Relaxed point defects in RbBaSbO4 (P212121)

Each is one defect in a periodic cell, named by the atoms that it adds and removes. Nearby atoms may have rearranged, and its site needn't be the most stable one. Unless it was free, the lattice is the bulk crystal's, which may come from another functional.

One O vacancy (Ba12O47Rb12Sb12), relaxed in r2SCAN:
83
Lattice="6.3102 7.9986 0 18.9305 15.9973 10.719 0 -15.9973 -10.719" pbc="T T T"
Rb 6.423 -7.146 -9.898
O 1.534 -12.326 -8.841
Ba 3.136 -10.008 -8.418
Ba 9.548 -5.934 -7.624
O 4.807 -8.432 -7.261
O 7.825 -8.003 -7.213
Sb 6.236 -7.759 -6.237
Rb 6.236 -3.391 -6.215
Rb 12.568 -3.376 -6.184
O 9.483 -3.375 -6.105
O 5.681 -6.012 -5.833
O 2.503 -6.011 -4.826
O 8.813 -6.03 -4.814
O 6.308 -0.668 -4.621
O 12.659 -0.684 -4.599
Rb 15.715 -0.668 -4.559
Rb 9.364 -0.65 -4.56
Sb 3.059 -4.255 -4.456
Sb 9.361 -4.272 -4.451
O 4.654 -4.003 -3.486
O 10.963 -4.008 -3.501
O 1.639 -3.571 -3.422
O 7.954 -3.583 -3.408
Ba 6.421 1.967 -3.138
Ba 12.745 1.961 -3.105
Ba 12.449 -2.087 -2.34
Ba 6.182 -2.041 -2.243
O 4.671 0.395 -1.96
O 10.967 0.403 -1.978
O 7.952 0.006 -1.855
O 17.253 0.388 -1.945
O 14.193 -0.05 -1.742
Sb 15.851 -0.262 -0.869
Sb 3.25 -0.249 -0.903
Sb 9.559 -0.245 -0.905
Rb 9.553 3.338 -0.807
O 6.33 3.371 -0.773
O 18.994 3.495 -0.754
O 12.622 3.305 -0.739
Rb 15.96 3.336 -0.748
O 10.074 5.982 -0.531
O 16.449 6.008 -0.514
O 22.586 5.951 -0.479
O 13.271 5.99 0.502
O 6.872 6.054 0.537
O 15.795 8.665 0.742
O 9.486 8.647 0.753
Rb 12.706 8.642 0.816
Rb 19.008 8.649 0.796
O 22.067 8.626 0.788
Sb 12.725 4.236 0.898
Sb 6.422 4.262 0.886
Sb 19.019 4.523 0.897
O 17.462 3.823 1.812
O 7.861 3.614 1.916
O 4.847 3.952 1.872
O 11.121 3.986 1.852
O 14.132 3.573 1.962
Ba 9.348 6.043 2.228
Ba 15.687 5.964 2.23
Ba 15.898 10.018 3.117
Ba 22.247 10.034 3.115
O 11.104 7.589 3.416
O 17.432 7.563 3.366
O 20.43 7.938 3.468
O 14.122 7.971 3.511
Sb 18.838 8.221 4.438
Sb 12.521 8.247 4.471
Rb 18.854 12.639 4.545
O 15.791 12.625 4.577
O 22.106 12.639 4.608
O 18.296 9.982 4.809
O 11.992 10.007 4.858
O 15.155 9.977 5.894
O 18.921 15.339 6.125
Sb 15.689 11.743 6.24
Rb 21.993 15.332 6.158
O 17.282 12.023 7.205
O 14.253 12.424 7.252
Ba 19.066 17.983 7.634
Ba 18.81 13.966 8.489
O 20.577 16.029 8.869
Rb 22.105 19.317 9.939
